Relaxed point defects in In2GeSe4 (C2/m)

Each is one defect in a periodic cell, named by the atoms that it adds and removes. Nearby atoms may have rearranged, and its site needn't be the most stable one. Unless it was free, the lattice is the bulk crystal's, which may come from another functional.

Ta in place of one In atom (Ge8In15Se32Ta, charge +2), loosely relaxed in r2SCAN+rVV10:
56
Lattice="2.8281 7.9862 -6.1692 2.8281 -7.9862 -6.1692 -11.341 0 -6.1151" pbc="T T T"
Ta -2.508 0.005 -16.651
Se -5.074 -0.003 -15.806
In -4.481 -1.956 -14.001
In -4.479 1.951 -14.002
Se -6.606 -1.986 -12.364
Se 0.533 -0.001 -12.406
Se -6.603 1.988 -12.365
Se -6.478 -6.125 -12.285
Ge -1.36 -1.977 -12.263
Ge -1.364 1.977 -12.264
Se -6.476 6.118 -12.293
Se -3.401 -3.974 -12.248
Se -3.419 0.005 -12.239
Se -3.394 3.974 -12.244
In -5.492 -3.938 -10.564
In -5.5 3.952 -10.57
In 1.639 -1.994 -10.501
In -5.534 0.006 -10.53
In 1.635 2.009 -10.505
Se -0.979 -5.982 -9.598
Se -0.957 -2.011 -9.611
Se -0.964 2.003 -9.612
Se -0.982 5.977 -9.596
Se -8.019 -4.077 -9.544
Se -8.09 -0.005 -9.528
Se -8.031 4.075 -9.546
Se -4.664 -6.088 -8.975
Se -4.672 6.086 -8.976
Se 2.388 -4.01 -8.905
Se -4.753 -1.988 -8.864
Se 2.385 0.01 -8.88
Se -4.761 2.003 -8.861
Se 2.387 4.023 -8.904
In -0.21 -0.001 -7.96
In -0.201 -4.024 -7.94
In -7.331 -2.045 -7.938
In -7.34 2.042 -7.941
In -0.204 4.019 -7.942
Se -2.334 3.966 -6.253
Se -2.327 -3.973 -6.246
Se -2.263 -0.003 -6.239
Ge 2.785 0.004 -6.152
Ge -4.229 2.051 -6.152
Se 0.824 -5.975 -6.091
Ge 2.764 -3.993 -6.146
Ge -4.238 -2.058 -6.14
Se 0.865 -2.034 -6.109
Se 0.862 2.042 -6.111
Ge 2.762 4.007 -6.144
Se 0.818 5.979 -6.094
Se -6.26 -0.008 -5.909
In -1.227 -1.993 -4.393
In -1.227 1.999 -4.393
Se -0.464 0.005 -2.75
In -3.041 0 -1.8
Ge -0.007 0.004 -0.062

Ta in place of one In atom (Ge8In15Se32Ta, atomic moments summing to 1.4 μB), relaxed in r2SCAN+rVV10:
56
Lattice="2.8281 7.9862 -6.1692 2.8281 -7.9862 -6.1692 -11.341 0 -6.1151" pbc="T T T"
Ta -2.655 0.006 -16.724
Se -5.14 -0.007 -15.749
In -4.435 -1.984 -14.042
In -4.44 1.975 -14.042
Se -6.557 -1.99 -12.351
Se 0.563 0.001 -12.404
Se -6.491 -6.066 -12.271
Ge -1.395 -1.99 -12.316
Ge -8.516 0.001 -12.262
Se -6.56 1.989 -12.35
Ge -1.398 1.988 -12.324
Se -3.369 3.966 -12.251
Se -6.493 6.071 -12.272
Ge -8.542 -3.98 -12.186
Se -3.366 -3.963 -12.248
Se -3.386 0.007 -12.208
Ge -8.54 3.985 -12.183
In -5.482 -3.996 -10.522
In 1.619 -2.001 -10.524
In -5.519 0.005 -10.535
In 1.612 2.013 -10.53
In -5.48 4.004 -10.518
Se -0.984 -5.995 -9.589
Se -0.97 -2.001 -9.609
Se -0.976 1.994 -9.61
Se -0.989 5.99 -9.591
Se -8.095 -4.012 -9.512
Se -8.097 -0.006 -9.542
Se -8.091 3.998 -9.514
Se -4.712 -6.099 -8.985
Se -4.716 6.107 -8.982
Se 2.38 -4.005 -8.907
Se -4.71 -1.987 -8.888
Se 2.382 0.009 -8.896
Se -4.706 1.997 -8.885
Se 2.375 4.018 -8.909
In -0.201 0.001 -7.957
In -0.187 -4.016 -7.945
In -7.294 -1.998 -7.907
In -7.29 1.988 -7.904
In -0.19 4.014 -7.949
Se -2.319 -3.965 -6.274
Se -2.32 3.965 -6.273
Ge -4.277 -2.029 -6.196
Se -2.27 -0.002 -6.249
Ge -4.273 2.032 -6.196
Se 0.85 -5.961 -6.071
Se 0.876 -2.019 -6.084
Ge -11.324 0.005 -6.126
Se 0.875 2.025 -6.086
Se 0.848 5.966 -6.072
Se -6.308 0 -6.018
In -1.247 -1.997 -4.399
In -1.244 2.003 -4.396
Se -0.459 0.004 -2.748
In -3.025 -0.002 -1.788

Ta in place of one In atom (Ge8In15Se32Ta, charge -2, atomic moments summing to 1.4 μB), loosely relaxed in r2SCAN+rVV10:
56
Lattice="2.8281 7.9862 -6.1692 2.8281 -7.9862 -6.1692 -11.341 0 -6.1151" pbc="T T T"
Ta -2.731 0 -16.804
Se -5.176 -0.002 -15.744
In -4.455 -1.997 -14.078
In -4.454 1.996 -14.079
Ge -1.431 -1.971 -12.351
Se 0.569 -0.002 -12.396
Ge -1.435 1.964 -12.364
Se -6.507 -6.045 -12.285
Se -3.324 -3.964 -12.296
Se -6.567 -1.962 -12.316
Se -6.569 1.963 -12.316
Se -3.325 3.964 -12.291
Se -6.509 6.044 -12.284
Ge -8.489 0.007 -12.22
Se -3.352 0.003 -12.196
Ge -8.516 -3.926 -12.122
Ge -8.513 3.934 -12.124
In 1.612 2.015 -10.557
In -5.482 -4.018 -10.517
In 1.622 -2.001 -10.547
In -5.509 -0.001 -10.515
In -5.485 4.018 -10.51
Se -0.993 -6.014 -9.576
Se -0.959 -2.006 -9.625
Se -0.967 1.999 -9.628
Se -0.997 6.011 -9.58
Se -8.223 -3.979 -9.494
Se -8.159 -0.006 -9.532
Se -8.224 3.974 -9.49
Se -4.728 -6.164 -9.033
Se -4.735 6.168 -9.027
Se 2.365 -4.012 -8.934
Se -4.642 -1.998 -8.91
Se 2.38 0.011 -8.912
Se -4.641 1.997 -8.906
Se 2.358 4.025 -8.934
In -0.192 0.003 -7.973
In -0.18 4.028 -7.952
In -0.174 -4.03 -7.946
In -7.276 -1.993 -7.931
In -7.278 1.984 -7.933
Se -2.321 -3.957 -6.289
Se -2.268 -0.003 -6.275
Se -2.325 3.95 -6.293
Ge -4.3 -2.057 -6.229
Ge -4.3 2.049 -6.234
Se 0.865 -5.952 -6.076
Se 0.878 -2.015 -6.106
Ge -11.213 0.002 -6.142
Se -6.323 -0.004 -6.076
Se 0.875 2.021 -6.105
Se 0.862 5.957 -6.08
In -1.268 -1.994 -4.431
In -1.269 2.001 -4.428
Se -0.452 0.004 -2.779
In -2.988 -0.001 -1.76

Ta in place of one In atom (Ge8In15Se32Ta, charge -1, atomic moments summing to 0.7 μB), relaxed in r2SCAN+rVV10:
56
Lattice="2.8281 7.9862 -6.1692 2.8281 -7.9862 -6.1692 -11.341 0 -6.1151" pbc="T T T"
Ta -2.669 0.021 -16.742
Se -5.149 -0.008 -15.752
In -4.44 -2.003 -14.065
In -4.439 1.983 -14.057
Ge -1.389 -1.994 -12.365
Se 0.57 0.006 -12.409
Ge -1.399 1.987 -12.368
Se -3.325 -3.951 -12.299
Se -6.567 -1.959 -12.338
Se -6.573 1.967 -12.342
Se -3.331 3.965 -12.312
Se -6.495 -6.063 -12.249
Ge -8.504 0.001 -12.233
Se -3.383 0.022 -12.232
Se -6.497 6.086 -12.246
Ge -8.519 -3.961 -12.122
Ge -8.52 3.975 -12.115
In -5.48 -3.985 -10.532
In 1.625 -1.997 -10.534
In -5.518 0.019 -10.541
In 1.614 2.019 -10.542
In -5.481 4.012 -10.532
Se -0.968 -6.005 -9.595
Se -0.965 -1.998 -9.633
Se -0.971 2.002 -9.631
Se -0.979 6.011 -9.595
Se -8.204 -4.009 -9.468
Se -8.129 -0.007 -9.53
Se -8.211 3.985 -9.474
Se -4.69 -6.124 -9.021
Se -4.713 6.151 -9.012
Se 2.365 -4.002 -8.914
Se -4.672 -1.964 -8.909
Se 2.373 0.015 -8.902
Se -4.666 1.995 -8.906
Se 2.36 4.024 -8.921
In -0.182 -4.016 -7.955
In -0.204 0.006 -7.977
In -0.184 4.027 -7.959
In -7.29 -2.003 -7.921
In -7.281 1.99 -7.919
Se -2.322 -3.952 -6.296
Se -2.262 0.003 -6.262
Se -2.326 3.967 -6.294
Ge -4.28 -2.03 -6.247
Ge -4.28 2.046 -6.241
Se 0.858 -5.948 -6.073
Se 0.879 -2.019 -6.097
Ge -11.29 0.018 -6.134
Se 0.873 2.039 -6.1
Se 0.856 5.965 -6.074
Se -6.321 0.008 -6.044
In -1.249 -1.996 -4.415
In -1.24 2.005 -4.404
Se -0.449 0.005 -2.755
In -3.006 0.002 -1.777

Ta in place of one In atom (Ge8In15Se32Ta, charge +1, atomic moments summing to 0.7 μB), relaxed in r2SCAN+rVV10:
56
Lattice="2.8281 7.9862 -6.1692 2.8281 -7.9862 -6.1692 -11.341 0 -6.1151" pbc="T T T"
Ta -2.629 -0.011 -16.699
Se -5.132 0.001 -15.796
In -4.45 -1.968 -14.023
In -4.455 1.975 -14.023
Se -6.588 -1.988 -12.361
Se 0.553 0.002 -12.429
Se -6.59 1.987 -12.359
Ge -1.348 1.99 -12.364
Se -6.501 -6.075 -12.281
Se -3.383 -3.966 -12.276
Ge -1.344 -2.003 -12.342
Se -3.417 0.001 -12.277
Se -3.381 3.972 -12.277
Se -6.502 6.075 -12.276
In -5.54 -0.001 -10.565
In -5.488 -3.974 -10.544
In 1.639 -1.997 -10.504
In 1.63 2.006 -10.514
In -5.486 3.975 -10.543
Se -0.986 -5.983 -9.612
Se -0.963 -2.001 -9.634
Se -0.971 1.991 -9.639
Se -0.987 5.98 -9.615
Se -8.083 -4.043 -9.518
Se -8.104 -0.001 -9.511
Se -8.079 4.046 -9.518
Se -4.696 -6.098 -9.018
Se -4.678 6.091 -9.017
Se 2.389 -4.011 -8.907
Se -4.734 -1.974 -8.894
Se 2.392 0.01 -8.883
Se -4.74 1.974 -8.888
Se 2.383 4.019 -8.907
In -0.192 -4.01 -7.968
In -0.211 0.002 -7.979
In -0.197 4.005 -7.977
In -7.309 -2.025 -7.912
In -7.314 2.026 -7.916
Se -2.326 -3.972 -6.289
Se -2.273 -0.002 -6.263
Se -2.326 3.964 -6.29
Ge -4.24 -2.04 -6.196
Ge -4.235 2.034 -6.195
Se 0.827 -5.965 -6.092
Ge 2.776 -3.999 -6.091
Se 0.857 -2.027 -6.104
Ge 2.789 0.004 -6.135
Se 0.859 2.032 -6.102
Ge 2.772 4.007 -6.085
Se 0.822 5.971 -6.095
Se -6.301 -0.003 -5.943
In -1.235 -1.998 -4.395
In -1.235 2.004 -4.395
Se -0.466 0.005 -2.757
In -3.042 -0.001 -1.821
Ge -0.004 0.006 -0.053

Ta in place of one In atom (Ge8In15Se32Ta, charge +2), relaxed in HSE06:
56
Lattice="2.8281 7.9862 -6.1692 2.8281 -7.9862 -6.1692 -11.341 0 -6.1151" pbc="T T T"
Ta -2.509 0.007 -16.654
Se -5.052 -0.004 -15.811
In -4.487 -1.952 -14.004
In -4.487 1.944 -14.003
Se -6.603 -1.988 -12.358
Se 0.539 -0.001 -12.4
Se -6.601 1.989 -12.356
Se -6.465 -6.153 -12.274
Se -3.409 -3.973 -12.255
Ge -1.35 -1.975 -12.265
Ge -1.354 1.974 -12.267
Se -6.463 6.147 -12.279
Se -3.423 0.003 -12.248
Se -3.401 3.973 -12.249
In -5.479 -3.944 -10.564
In -5.488 3.958 -10.568
In 1.654 -1.993 -10.49
In -5.52 0.005 -10.527
In 1.649 2.012 -10.496
Se -0.955 -5.983 -9.603
Se -0.931 -2.009 -9.623
Se -0.937 2 -9.626
Se -0.957 5.976 -9.603
Se -7.989 -4.091 -9.548
Se -8.062 -0.005 -9.516
Se -8.002 4.081 -9.547
Se -4.68 -6.111 -8.992
Se -4.691 6.11 -8.995
Se 2.363 -4.009 -8.898
Se -4.776 -1.987 -8.86
Se 2.349 0.012 -8.863
Se -4.787 2.003 -8.855
Se 2.361 4.024 -8.897
In -0.229 -0.001 -7.968
In -0.216 -4.024 -7.948
In -7.34 -2.054 -7.936
In -7.351 2.049 -7.939
In -0.219 4.018 -7.95
Se -2.334 3.963 -6.254
Se -2.326 -3.968 -6.248
Se -2.25 -0.002 -6.235
Ge -4.226 2.059 -6.152
Se 0.806 -5.967 -6.097
Ge 2.758 -3.992 -6.147
Ge -4.233 -2.063 -6.143
Se 0.864 -2.042 -6.114
Ge 2.787 0.003 -6.144
Se 0.862 2.049 -6.116
Ge 2.757 4.007 -6.142
Se 0.8 5.969 -6.1
Se -6.279 -0.008 -5.886
In -1.213 -1.992 -4.392
In -1.213 2 -4.392
Se -0.49 0.007 -2.747
In -3.057 0 -1.804
Ge -0.011 0.005 -0.062

Ta in place of one In atom (Ge8In15Se32Ta, charge +1, atomic moments summing to 0.7 μB), relaxed in HSE06:
56
Lattice="2.8281 7.9862 -6.1692 2.8281 -7.9862 -6.1692 -11.341 0 -6.1151" pbc="T T T"
Ta -2.638 -0.014 -16.697
Se -5.139 0.001 -15.805
In -4.459 -1.961 -14.03
In -4.466 1.966 -14.028
Se -6.58 -1.987 -12.355
Se 0.557 0.003 -12.426
Se -6.583 1.988 -12.352
Ge -1.346 1.985 -12.373
Se -6.495 -6.092 -12.269
Se -3.389 -3.963 -12.287
Ge -1.34 -1.999 -12.347
Se -3.422 -0.001 -12.284
Se -3.387 3.969 -12.287
Se -6.497 6.091 -12.264
In -5.524 0 -10.561
In -5.473 -3.982 -10.542
In 1.653 -1.994 -10.504
In 1.643 2.007 -10.513
In -5.472 3.985 -10.54
Se -0.955 -5.983 -9.617
Se -0.928 -2.004 -9.64
Se -0.936 1.993 -9.646
Se -0.957 5.977 -9.62
Se -8.049 -4.046 -9.52
Se -8.073 -0.003 -9.509
Se -8.048 4.049 -9.522
Se -4.711 -6.093 -9.016
Se -4.687 6.086 -9.011
Se 2.36 -4.005 -8.902
Se -4.765 -1.98 -8.888
Se 2.359 0.01 -8.875
Se -4.771 1.983 -8.882
Se 2.353 4.017 -8.903
In -0.207 -4.01 -7.969
In -0.225 0.003 -7.984
In -0.213 4.003 -7.977
In -7.324 -2.027 -7.904
In -7.33 2.027 -7.911
Se -2.325 -3.973 -6.287
Se -2.264 -0.002 -6.26
Se -2.324 3.963 -6.289
Ge -4.237 -2.045 -6.195
Ge -4.232 2.037 -6.194
Se 0.818 -5.96 -6.097
Ge 2.778 -4 -6.09
Se 0.858 -2.03 -6.11
Ge 2.792 0.004 -6.134
Se 0.86 2.034 -6.108
Ge 2.772 4.007 -6.085
Se 0.813 5.966 -6.1
Se -6.311 -0.004 -5.935
In -1.219 -1.999 -4.399
In -1.219 2.008 -4.398
Se -0.498 0.006 -2.755
In -3.059 -0.001 -1.822
Ge -0.013 0.007 -0.051

Ta in place of one In atom (Ge8In15Se32Ta, atomic moments summing to 1.4 μB), loosely relaxed in HSE06:
56
Lattice="2.8281 7.9862 -6.1692 2.8281 -7.9862 -6.1692 -11.341 0 -6.1151" pbc="T T T"
Ta -2.684 0.008 -16.708
Se -5.163 -0.011 -15.757
In -4.45 1.963 -14.051
In -4.448 -1.977 -14.049
Se 0.572 0.001 -12.4
Se -6.482 -6.08 -12.259
Se -3.366 -3.956 -12.258
Se -6.546 -1.99 -12.347
Ge -1.392 -1.985 -12.322
Ge -8.511 0.001 -12.263
Se -6.548 1.989 -12.346
Ge -1.394 1.984 -12.329
Se -3.37 3.958 -12.263
Se -6.485 6.084 -12.258
Ge -8.541 -3.981 -12.186
Se -3.386 0.008 -12.208
Ge -8.54 3.986 -12.184
In -5.466 -3.998 -10.522
In 1.63 -1.997 -10.526
In -5.501 0.004 -10.535
In 1.625 2.012 -10.531
In -5.464 4.008 -10.517
Se -0.955 -5.988 -9.594
Se -0.941 -2.01 -9.615
Se -0.945 2.001 -9.616
Se -0.959 5.983 -9.595
Se -8.062 -4.014 -9.514
Se -8.061 -0.008 -9.541
Se -8.06 3.996 -9.517
Se -4.728 -6.08 -8.98
Se -4.735 6.092 -8.975
Se 2.349 -3.998 -8.904
Se -4.736 -1.99 -8.881
Se 2.351 0.011 -8.887
Se -4.733 2.001 -8.879
Se 2.345 4.014 -8.906
In -0.215 0 -7.968
In -0.202 -4.014 -7.945
In -7.305 -1.998 -7.898
In -7.3 1.985 -7.896
In -0.205 4.011 -7.949
Se -2.314 -3.965 -6.266
Se -2.315 3.966 -6.266
Ge -4.278 -2.025 -6.193
Se -2.258 -0.002 -6.249
Ge -4.274 2.03 -6.194
Se 0.843 -5.956 -6.077
Se 0.879 -2.018 -6.091
Ge -11.334 0.006 -6.126
Se 0.878 2.023 -6.092
Se 0.841 5.963 -6.078
Se -6.325 0.001 -6.014
In -1.232 -1.998 -4.403
In -1.229 2.006 -4.4
Se -0.492 0.005 -2.747
In -3.043 -0.002 -1.794

Ta in place of one In atom (Ge8In15Se32Ta, charge -1, atomic moments summing to 0.7 μB), loosely relaxed in HSE06:
56
Lattice="2.8281 7.9862 -6.1692 2.8281 -7.9862 -6.1692 -11.341 0 -6.1151" pbc="T T T"
Ta -2.695 0.022 -16.734
Se -5.161 -0.011 -15.759
In -4.45 -1.994 -14.071
In -4.448 1.971 -14.065
Ge -1.384 -1.988 -12.369
Se 0.582 0.008 -12.409
Ge -1.393 1.982 -12.371
Se -3.323 -3.943 -12.311
Se -6.556 -1.962 -12.331
Se -6.56 1.97 -12.333
Se -3.33 3.957 -12.325
Se -6.485 -6.076 -12.235
Ge -8.495 0.002 -12.233
Se -3.379 0.022 -12.234
Se -6.49 6.098 -12.232
Ge -8.517 -3.963 -12.117
Ge -8.518 3.976 -12.112
In -5.467 -3.993 -10.53
In 1.634 -1.993 -10.535
In -5.502 0.016 -10.542
In 1.626 2.017 -10.541
In -5.468 4.021 -10.528
Se -0.943 -5.996 -9.597
Se -0.939 -2.009 -9.638
Se -0.946 2.012 -9.639
Se -0.954 6.001 -9.597
Se -8.188 -4.012 -9.466
Se -8.103 -0.009 -9.531
Se -8.198 3.986 -9.472
Se -4.707 -6.119 -9.021
Se -4.734 6.15 -9.008
Se 2.343 -3.995 -8.915
Se -4.696 -1.969 -8.903
Se 2.345 0.015 -8.893
Se -4.689 1.998 -8.903
Se 2.339 4.019 -8.921
In -0.191 -4.016 -7.955
In -0.215 0.005 -7.988
In -0.194 4.027 -7.959
In -7.303 -2.003 -7.914
In -7.294 1.988 -7.913
Se -2.317 -3.95 -6.293
Se -2.247 0.003 -6.266
Se -2.322 3.966 -6.294
Ge -4.281 -2.029 -6.249
Ge -4.281 2.045 -6.245
Se 0.849 -5.944 -6.075
Se 0.881 -2.021 -6.096
Ge -11.293 0.018 -6.134
Se 0.874 2.041 -6.101
Se 0.847 5.961 -6.075
Se -6.345 0.008 -6.049
In -1.237 -1.996 -4.415
In -1.228 2.009 -4.406
Se -0.475 0.007 -2.754
In -3.021 0.001 -1.786

Ta in place of one In atom (Ge8In15Se32Ta, charge -2, atomic moments summing to 1.4 μB), relaxed in HSE06:
56
Lattice="2.8281 7.9862 -6.1692 2.8281 -7.9862 -6.1692 -11.341 0 -6.1151" pbc="T T T"
Ta -2.787 0.003 -16.846
Se -5.186 -0.005 -15.728
In -4.469 -2.001 -14.08
In -4.467 1.998 -14.083
Ge -1.436 -1.961 -12.374
Se 0.578 -0.001 -12.396
Ge -1.438 1.954 -12.385
Se -6.497 -6.049 -12.275
Se -3.312 -3.963 -12.307
Se -6.552 -1.964 -12.296
Se -6.554 1.963 -12.297
Se -3.311 3.963 -12.304
Se -6.498 6.052 -12.27
Ge -8.479 0.007 -12.207
Se -3.33 0.002 -12.197
Ge -8.519 -3.915 -12.099
Ge -8.516 3.924 -12.096
In 1.63 -2.007 -10.552
In 1.622 2.021 -10.558
In -5.47 -4.028 -10.512
In -5.49 0 -10.524
In -5.471 4.027 -10.506
Se -0.954 -6.009 -9.58
Se -0.928 -2.01 -9.639
Se -0.934 2.003 -9.642
Se -0.957 6.006 -9.583
Se -8.214 -3.966 -9.485
Se -8.134 -0.008 -9.54
Se -8.219 3.961 -9.48
Se -4.774 -6.181 -9.037
Se -4.781 6.19 -9.035
Se 2.333 -4.01 -8.928
Se -4.663 -1.997 -8.909
Se 2.329 0.01 -8.902
Se -4.661 1.994 -8.904
Se 2.327 4.023 -8.928
In -0.21 0.004 -7.987
In -0.184 -4.028 -7.944
In -7.276 -1.983 -7.924
In -7.277 1.973 -7.927
In -0.191 4.026 -7.948
Se -2.315 -3.947 -6.293
Se -2.241 -0.002 -6.274
Se -2.319 3.94 -6.295
Ge -4.305 -2.059 -6.244
Ge -4.308 2.049 -6.245
Se 0.854 -5.938 -6.076
Se 0.89 -2.016 -6.099
Ge -11.183 0.003 -6.121
Se -6.341 -0.005 -6.085
Se 0.889 2.022 -6.098
Se 0.851 5.943 -6.08
In -1.253 -1.999 -4.436
In -1.254 2.006 -4.434
Se -0.486 0.005 -2.779
In -2.996 0.001 -1.758
